Relaxed point defects in Zr6Pd16Ge7 (Fm-3m)

Each is one defect in a periodic cell, named by the atoms that it adds and removes. Nearby atoms may have rearranged, and its site needn't be the most stable one. Unless it was free, the lattice is the bulk crystal's, which may come from another functional.

One interstitial C atom (CGe14Pd32Zr12), relaxed in r2SCAN with the lattice free:
59
Lattice="-6.1655 0 6.1655 6.1655 0 6.1655 0 12.3346 0" pbc="T T T"
Zr 0.002 0.001 2.365
Ge 0.002 3.074 3.079
Ge 0.002 9.262 3.079
Zr 0.002 6.168 3.633
Pd -2.002 4.166 4.154
Pd 2.007 4.166 4.154
Pd -2.002 8.17 4.154
Pd 2.007 8.17 4.154
Pd -1.433 1.435 4.723
Pd 1.438 1.435 4.723
Pd -1.433 10.902 4.723
Pd 1.438 10.902 4.723
Zr -3.791 0.001 6.159
Ge 0.002 0.001 6.159
Zr 3.796 0.001 6.159
Ge -3.077 3.074 6.159
Ge 3.082 3.074 6.159
Zr 0.002 3.646 6.159
Zr -2.523 6.168 6.159
Zr 2.528 6.168 6.159
Zr 0.002 8.691 6.159
Ge -3.077 9.262 6.159
Ge 3.082 9.262 6.159
Pd -1.433 1.435 7.594
Pd 1.438 1.435 7.594
Pd -4.728 4.732 7.594
Pd 4.732 4.732 7.594
Pd -4.728 7.604 7.594
Pd 4.732 7.604 7.594
Pd -1.433 10.902 7.594
Pd 1.438 10.902 7.594
Pd -4.136 2.033 8.185
Pd 4.141 2.033 8.185
Pd -2.002 4.166 8.163
Pd 2.007 4.166 8.163
Pd -2.002 8.17 8.163
Pd 2.007 8.17 8.163
Pd -4.136 10.303 8.185
Pd 4.141 10.303 8.185
Zr 0.002 6.168 8.684
Ge -3.08 0.001 9.241
Ge 3.085 0.001 9.241
Ge 0.002 3.074 9.238
Ge -3.08 6.168 9.241
Ge 3.085 6.168 9.241
Ge 0.002 9.262 9.238
Zr 0.002 0.001 9.952
Pd -2.024 2.033 10.297
Pd 2.029 2.033 10.297
Pd -2.024 10.303 10.297
Pd 2.029 10.303 10.297
Pd -1.433 4.732 10.889
Pd 1.438 4.732 10.889
Pd -1.433 7.604 10.889
Pd 1.438 7.604 10.889
C 0.002 0.001 12.324
Zr 0.002 2.376 12.324
Ge 0.002 6.168 12.324
Zr 0.002 9.961 12.324
